Relaxed structures: SrPd2Zn

One point defect at a time was put into SrPd2Zn: Zn vacancy (site 2 of 2); Pd-on-Sr antisite (20-fold site); Zn-on-Pd antisite. The perfect cell has 36 atoms. Its lattice was held, and the atoms relaxed.

A neutral Zn vacancy (site 2 of 2) in SrPd2Zn (C2/m), 36-atom cell, relaxed in r2SCAN:
35
Lattice="-2.84 1.6396 8.2551 0.0002 -9.8378 0.0001 8.5201 -4.9191 0.0001" pbc="T T T"
Zn 8.45 -8.241 0.022
Zn 2.841 -8.116 0.022
Zn 5.758 -3.324 0.025
Pd 7.11 -12.293 2.007
Pd 2.841 -9.856 2.021
Pd 1.412 -7.375 2.001
Pd 4.272 -7.374 1.997
Pd 7.093 -7.374 2.001
Pd 0.003 -4.931 1.997
Pd 5.682 -4.929 2.007
Pd 1.436 -2.451 2.021
Pd 4.244 -2.451 2.018
Sr 5.69 -9.834 3.435
Sr 2.841 -4.93 3.435
Sr -0.01 0.006 3.436
Zn -0.002 -6.563 4.149
Zn 5.682 -6.555 4.149
Zn 2.839 -1.639 4.135
Sr 2.841 -8.213 4.789
Sr 0.014 -3.273 4.789
Sr 5.663 -3.27 4.798
Pd 4.252 -10.66 6.256
Pd -0.001 -8.22 6.254
Pd 5.68 -8.193 6.253
Pd -1.413 -5.735 6.257
Pd 1.416 -5.741 6.253
Pd 4.261 -5.746 6.258
Pd 2.837 -3.271 6.256
Pd -1.401 -0.808 6.254
Pd 1.399 -0.808 6.252
Zn 5.674 -9.84 8.234
Sr 2.634 -8.315 8.24
Zn 2.839 -4.912 8.234
Sr -0.002 -3.042 8.24
Sr -2.626 1.516 8.243

A neutral Zn vacancy (site 2 of 2) in SrPd2Zn (C2/m), 36-atom cell, relaxed in PBEsol:
35
Lattice="-2.8088 1.6217 8.21 0.0007 -9.7293 0.0001 8.4269 -4.8653 0.0002" pbc="T T T"
Zn 8.359 -8.149 0.015
Zn 2.811 -8.029 0.015
Zn 5.691 -3.286 0.016
Pd 7.028 -12.162 2.007
Pd 2.809 -9.748 2.001
Pd 1.4 -7.297 2.001
Pd 4.222 -7.295 1.998
Pd 7.02 -7.293 2.001
Pd 0.003 -4.873 1.998
Pd 5.62 -4.87 2.006
Pd 1.42 -2.423 2.001
Pd 4.198 -2.424 1.997
Sr 5.625 -9.728 3.412
Sr 2.811 -4.871 3.412
Sr -0.005 0.003 3.419
Zn -0.001 -6.493 4.128
Zn 5.623 -6.482 4.128
Zn 2.806 -1.62 4.107
Sr 2.809 -8.122 4.768
Sr 0.012 -3.236 4.767
Sr 5.604 -3.236 4.776
Pd 4.209 -10.54 6.21
Pd 0 -8.134 6.227
Pd 5.618 -8.108 6.211
Pd -1.402 -5.672 6.214
Pd 1.404 -5.675 6.21
Pd 4.211 -5.679 6.214
Pd 2.806 -3.239 6.209
Pd -1.382 -0.797 6.227
Pd 1.382 -0.798 6.222
Zn 5.612 -9.732 8.197
Sr 2.62 -8.214 8.196
Zn 2.808 -4.858 8.197
Sr -0.002 -3.026 8.196
Sr -2.613 1.508 8.201

A neutral Pd-on-Sr antisite (20-fold site) in SrPd2Zn (C2/m), 36-atom cell, relaxed in r2SCAN:
{"group": "C2/m", "cell": {"a": 9.838, "b": 17.039, "c": 8.883, "beta": 111.66}, "sites": [["Pd", "2a", 0, 0, 0], ["Pd", "4i", 0.0758, 0.5, 0.2283], ["Pd", "8j", 0.0823, 0.1705, 0.2481], ["Pd", "8j", 0.1627, 0.4159, 0.7518], ["Pd", "8j", 0.1718, 0.0851, 0.7478], ["Pd", "8j", 0.1738, 0.2504, 0.7727], ["Sr", "4g", 0, 0.3327, 0], ["Sr", "4i", 0.1191, 0, 0.3692], ["Sr", "8j", 0.1414, 0.3353, 0.4192], ["Zn", "2d", 0, 0.5, 0.5], ["Zn", "4h", 0, 0.1685, 0.5], ["Zn", "4i", 0.1999, 0.5, 0.0041], ["Zn", "8j", 0.1512, 0.149, 0.0004]]}

A neutral Pd-on-Sr antisite (20-fold site) in SrPd2Zn (C2/m), 36-atom cell, relaxed in PBEsol:
{"group": "C2/m", "cell": {"a": 9.731, "b": 16.851, "c": 8.827, "beta": 111.55}, "sites": [["Pd", "2a", 0, 0, 0], ["Pd", "4i", 0.0756, 0.5, 0.228], ["Pd", "8j", 0.0834, 0.1698, 0.2495], ["Pd", "8j", 0.1634, 0.4158, 0.7506], ["Pd", "8j", 0.1706, 0.0845, 0.7467], ["Pd", "8j", 0.1739, 0.2503, 0.7731], ["Sr", "4g", 0, 0.3328, 0], ["Sr", "4i", 0.1215, 0, 0.3746], ["Sr", "8j", 0.1408, 0.335, 0.4182], ["Zn", "2d", 0, 0.5, 0.5], ["Zn", "4h", 0, 0.1692, 0.5], ["Zn", "4i", 0.2003, 0.5, 0.0032], ["Zn", "8j", 0.1506, 0.1489, 0.9996]]}

A neutral Zn-on-Pd antisite in SrPd2Zn (C2/m), 36-atom cell, relaxed in r2SCAN:
36
Lattice="-2.84 1.6396 8.2551 0.0002 -9.8378 0.0001 8.5201 -4.9191 0.0001" pbc="T T T"
Zn 5.713 -13.093 0.041
Zn -0.005 -3.32 0.041
Pd 7.205 -12.345 1.996
Pd 4.271 -12.245 1.996
Pd 2.742 -9.787 2
Zn 1.415 -7.376 1.978
Pd 7.06 -7.414 1.996
Pd 4.167 -7.319 2
Pd 0.094 -4.986 1.996
Pd 5.676 -4.925 2
Pd 1.424 -2.453 2
Sr 5.675 -9.835 3.426
Sr 2.88 -4.85 3.49
Sr -0.04 -0.069 3.49
Zn 2.833 -11.457 4.13
Zn 5.659 -6.563 4.13
Zn 0.006 -6.562 4.155
Sr 5.699 -13.1 4.809
Sr 2.849 -8.203 4.834
Sr -0.005 -3.304 4.809
Pd 4.251 -10.664 6.238
Pd 0.008 -8.201 6.245
Pd 5.681 -8.187 6.238
Pd -1.41 -5.744 6.231
Pd 1.426 -5.744 6.245
Pd 4.27 -5.742 6.279
Pd 2.842 -3.265 6.276
Pd -1.431 -0.829 6.276
Pd 1.428 -0.826 6.279
Zn 0 -9.804 8.241
Zn 5.69 -9.844 8.181
Sr 2.847 -8.202 8.244
Zn -0.002 -6.557 8.232
Zn 2.81 -4.936 8.241
Sr 5.645 -3.337 8.237
Sr 0.032 -3.221 8.237

A neutral Zn-on-Pd antisite in SrPd2Zn (C2/m), 36-atom cell, relaxed in PBEsol:
36
Lattice="-2.8088 1.6217 8.21 0.0007 -9.7293 0.0001 8.4269 -4.8653 0.0002" pbc="T T T"
Zn 5.651 -12.951 0.03
Zn -0.002 -3.281 0.03
Pd 7.116 -12.207 1.996
Pd 4.229 -12.116 1.994
Pd 2.719 -9.68 2
Zn 1.404 -7.297 1.976
Pd 6.99 -7.334 1.994
Pd 4.125 -7.244 2
Pd 0.086 -4.923 1.995
Pd 5.615 -4.867 1.997
Pd 1.405 -2.429 1.997
Sr 5.614 -9.727 3.405
Sr 2.846 -4.8 3.463
Sr -0.038 -0.064 3.463
Zn 2.802 -11.334 4.107
Zn 0.003 -6.488 4.133
Zn 5.599 -6.489 4.107
Sr 5.635 -12.958 4.787
Sr 2.819 -8.114 4.814
Sr -0.004 -3.265 4.787
Pd 4.209 -10.545 6.196
Pd 0.007 -8.113 6.203
Pd 5.62 -8.102 6.196
Pd -1.399 -5.678 6.196
Pd 1.413 -5.678 6.203
Pd 4.219 -5.678 6.234
Pd 2.812 -3.234 6.23
Pd -1.411 -0.818 6.23
Pd 1.409 -0.814 6.234
Zn 5.622 -9.732 8.149
Zn -0.001 -9.698 8.203
Sr 2.815 -8.111 8.201
Zn 0.003 -6.488 8.185
Zn 2.781 -4.879 8.203
Sr 5.586 -3.299 8.189
Sr 0.032 -3.188 8.189
